Relaxed surfaces of Sr2MgO2Mn2P2 (I4/mmm)

Miller indices refer to the conventional cell with roughly a = 4.0 Å, c = 18.1 Å. A slab's termination, or an adsorbate's site, needn't be the most stable one. Unless it was free, the lattice is the bulk crystal's, which may come from another functional.

A (106) slab (9 Mg, 18 Mn, 18 O, 18 P and 18 Sr atoms, net moment 0.4 μB), relaxed in r2SCAN with the first 36 atoms held:
81
Lattice="4.048 0 0 0 30.5077 0 0 0 26.47" pbc="T T F"
P 0 5.993 11.251
Sr 2.024 8.594 11.327
Mn 0 3.545 11.374
Mg 0 11.171 11.374
O 2.024 11.171 11.374
Sr 2.024 13.749 11.421
Mn 0 18.798 11.374
O 2.024 26.425 11.374
P 0 16.35 11.498
P 2.024 19.635 12.476
Mn 2.024 1.933 12.599
O 0 9.56 12.599
Mn 2.024 17.187 12.599
Sr 0 22.236 12.552
O 0 24.814 12.599
Mg 2.024 24.814 12.599
Sr 0 27.392 12.646
P 2.024 29.993 12.723
P 0 2.77 13.7
Mn 0 0.322 13.824
Sr 2.024 5.371 13.777
Mg 0 7.949 13.824
O 2.024 7.949 13.824
Mn 0 15.576 13.824
O 2.024 23.203 13.824
Sr 2.024 10.527 13.871
P 0 13.127 13.948
P 2.024 16.413 14.925
O 0 6.337 15.049
Mn 2.024 13.964 15.049
Sr 0 19.013 15.002
O 0 21.591 15.049
Mg 2.024 21.591 15.049
Mn 2.024 29.218 15.049
Sr 0 24.169 15.096
P 2.024 26.77 15.172
O 0 16.056 7.788
Mn 2.024 8.463 7.889
P 2.024 6.137 8.035
Sr 2.024 16.929 8.318
P 0 9.313 8.776
Sr 2.024 11.891 8.927
Mn 0 6.843 8.95
Mg 0 14.542 8.96
O 2.024 29.699 8.998
O 2.024 14.334 9.095
P 0 19.648 9.131
Mn 0 22.019 9.12
Sr 0 0.078 9.477
P 2.024 22.937 10.008
O 0 12.733 10.115
Mn 2.024 20.449 10.133
Mn 2.024 5.133 10.169
Sr 0 25.533 10.155
Mg 2.024 28.195 10.178
O 0 27.973 10.307
P 2.024 2.751 10.385
Sr 2.024 2.044 15.971
Mg 0 4.635 16.145
P 0 30.034 16.231
Sr 2.024 7.389 16.258
Mn 0 12.351 16.295
Mn 0 27.568 16.261
O 2.024 4.732 16.384
O 2.024 20.024 16.441
P 0 9.882 16.497
Sr 0 15.606 17.267
Mg 2.024 18.274 17.294
Mn 2.024 10.843 17.365
P 2.024 13.25 17.366
O 0 3.063 17.508
O 0 18.084 17.544
Sr 0 21.086 17.494
Mn 2.024 25.983 17.52
P 2.024 23.502 17.739
Mg 0 1.298 18.347
Mn 0 24.478 18.594
P 0 26.862 18.587
Sr 2.024 29.239 18.574
O 2.024 1.238 18.666
Sr 2.024 3.855 18.664

A (112) slab (4 Mg, 8 Mn, 8 O, 8 P and 8 Sr atoms), relaxed in r2SCAN with the first 14 atoms held:
36
Lattice="5.7247 0 0 0 9.6642 0 0 0 26.3357" pbc="T T F"
Sr 0 7.291 11.328
Mn 1.431 3.984 11.801
Mn 4.294 3.984 11.801
Mg 2.862 8.816 11.801
Sr 0 0.678 12.274
P 2.862 2.239 12.758
O 1.431 8.393 13.168
O 4.294 8.393 13.168
P 0 4.882 13.578
Sr 2.862 6.443 14.062
Mn 1.431 3.137 14.535
Mn 4.294 3.137 14.535
Mg 0 7.969 14.535
Sr 2.862 9.494 15.008
O 1.687 0.258 7.951
P 5.711 6.602 8.252
Sr 2.821 7.986 8.4
Mg 0.203 9.451 9.07
Mn 1.325 4.943 9.161
Mn 4.367 4.943 9.158
Sr 2.754 1.524 9.523
P 5.702 3.121 10.006
O 4.256 9.283 10.183
O 1.392 9.237 10.595
P 2.853 5.727 10.845
P 5.716 1.394 15.491
O 4.254 7.548 15.74
O 1.393 7.502 16.153
P 2.839 4 16.33
Sr 5.617 5.597 16.813
Mn 1.505 2.178 17.178
Mn 4.187 2.178 17.175
Mg 3.066 7.334 17.266
Sr 5.684 8.799 17.935
P 2.848 0.519 18.084
O 4.549 6.863 18.385

A (106) slab (9 Mg, 18 Mn, 18 O, 18 P and 18 Sr atoms, net moment 0.1 μB), relaxed in r2SCAN with the first 36 atoms held:
81
Lattice="4.048 0 0 0 30.5077 0 0 0 28.9195" pbc="T T F"
P 2.024 19.635 12.476
Mn 2.024 1.933 12.599
O 0 9.56 12.599
Mn 2.024 17.187 12.599
Sr 0 22.236 12.552
O 0 24.814 12.599
Mg 2.024 24.814 12.599
Sr 0 27.392 12.646
P 2.024 29.993 12.723
P 0 2.77 13.7
Mn 0 0.322 13.824
Sr 2.024 5.371 13.777
Mg 0 7.949 13.824
O 2.024 7.949 13.824
Mn 0 15.576 13.824
O 2.024 23.203 13.824
Sr 2.024 10.527 13.871
P 0 13.127 13.948
P 2.024 16.413 14.925
O 0 6.337 15.049
Mn 2.024 13.964 15.049
Sr 0 19.013 15.002
O 0 21.591 15.049
Mg 2.024 21.591 15.049
Mn 2.024 29.218 15.049
Sr 0 24.169 15.096
P 2.024 26.77 15.172
P 0 30.055 16.15
Sr 2.024 2.148 16.227
Mg 0 4.726 16.274
O 2.024 4.726 16.274
Sr 2.024 7.304 16.32
Mn 0 12.353 16.274
O 2.024 19.98 16.274
Mn 0 27.607 16.274
P 0 9.905 16.397
Mn 2.024 8.565 7.89
P 2.024 6.234 8.005
P 0 9.439 8.776
Mn 0 6.955 8.924
Sr 2.024 11.971 8.958
O 2.024 14.42 8.98
Mn 0 22.12 9.117
Mg 0 14.641 9.239
P 0 19.786 9.229
P 2.024 22.997 10.009
Mn 2.024 5.244 10.104
Sr 0 25.516 10.146
O 0 27.989 10.15
O 0 12.85 10.191
Mn 2.024 20.5 10.161
Mg 2.024 28.22 10.399
P 2.024 2.951 10.472
P 0 6.021 11.205
Sr 2.024 8.63 11.309
Mn 0 3.609 11.396
Mg 0 11.192 11.373
O 2.024 11.216 11.399
Mn 0 18.764 11.378
O 2.024 26.446 11.385
Sr 2.024 13.809 11.503
P 0 16.322 11.541
Mn 2.024 10.813 17.307
P 2.024 13.203 17.344
Sr 0 15.596 17.367
Mg 2.024 18.257 17.354
Sr 0 21.031 17.467
Mn 2.024 25.967 17.505
O 0 3.167 17.625
O 0 18.406 17.575
P 2.024 23.5 17.691
Mg 0 1.348 18.585
Mn 0 24.444 18.568
P 0 26.829 18.569
Sr 2.024 29.224 18.604
O 2.024 1.48 18.742
Sr 2.024 4.039 18.772
O 2.024 16.842 18.846
Sr 0 17.695 19.838
O 0 30.477 20.088
Sr 2.024 0.859 21.062

A (103) slab (8 Mg, 16 Mn, 16 O, 16 P and 16 Sr atoms), relaxed in r2SCAN with the first 28 atoms held:
72
Lattice="4.048 0 0 0 22.0974 0 0 0 28.9276" pbc="T T F"
Mn 0 2.744 11.927
Mn 2.024 13.792 11.927
P 2.024 3.899 12.687
P 0 14.948 12.687
O 2.024 7.712 12.773
O 0 18.76 12.773
P 0 0.476 12.858
P 2.024 11.524 12.858
Mn 2.024 1.631 13.618
Mn 0 12.68 13.618
Sr 0 9.046 13.651
Sr 2.024 20.095 13.651
O 0 6.599 14.464
Mg 2.024 6.599 14.464
Mg 0 17.648 14.464
O 2.024 17.648 14.464
Mn 0 0.519 15.309
Sr 0 4.153 15.277
Mn 2.024 11.568 15.309
Sr 2.024 15.201 15.277
P 2.024 1.674 16.069
P 0 12.723 16.069
O 2.024 5.487 16.155
P 2.024 9.3 16.24
O 0 16.536 16.155
P 0 20.348 16.24
Mn 0 10.455 17
Mn 2.024 21.504 17
O 2.024 22.004 7.702
Mg 0 0.183 7.896
Sr 2.024 19.676 8.572
Mn 0 4.856 8.704
Sr 0 8.449 8.702
Mn 2.024 16.014 8.729
P 2.024 6.035 9.211
P 0 17.202 9.229
O 2.024 9.808 9.294
O 0 20.964 9.402
P 0 2.594 9.48
P 2.024 13.753 9.511
Mn 2.024 3.769 10.2
Sr 0 11.347 10.181
Mn 0 14.911 10.209
Sr 2.024 0.23 10.319
O 0 8.84 11.075
Mg 2.024 8.893 11.13
Mg 0 19.84 11.086
O 2.024 19.872 11.08
Sr 0 6.352 11.921
Sr 2.024 17.4 11.899
Sr 0 6.846 17.029
Sr 2.024 17.895 17.007
O 0 4.375 17.847
Mg 2.024 4.406 17.841
Mg 0 15.354 17.797
O 2.024 15.406 17.853
Sr 0 1.919 18.607
Mn 2.024 9.337 18.719
Sr 2.024 12.899 18.746
Mn 0 20.478 18.728
P 0 10.494 19.416
P 2.024 21.653 19.448
O 2.024 3.283 19.525
O 0 14.439 19.633
P 2.024 7.045 19.698
P 0 18.212 19.717
Mn 0 8.234 20.198
Sr 2.024 15.798 20.225
Mn 2.024 19.391 20.224
Sr 0 4.57 20.355
Mg 2.024 1.967 21.031
O 0 2.244 21.225

A (001) slab (2 Mg, 4 Mn, 4 O, 4 P and 4 Sr atoms, net moment 0.7 μB), relaxed in r2SCAN with the first 8 atoms held:
18
Lattice="4.048 0 0 0 4.048 0 0 0 32.2264" pbc="T T F"
P 2.024 2.024 12.529
Mn 2.024 0 13.913
Mn 0 2.024 13.913
P 0 0 15.296
Sr 2.024 2.024 16.931
Mg 0 0 18.528
O 2.024 0 18.528
O 0 2.024 18.528
Sr 0 0 7.814
O 2.024 0 9.332
O 0 2.024 9.331
Mg 2.024 2.024 9.484
Sr 0 0 11.022
Sr 2.024 2.024 20.15
P 0 0 21.735
Mn 2.024 0 23.073
Mn 0 2.024 23.073
P 2.024 2.024 24.194
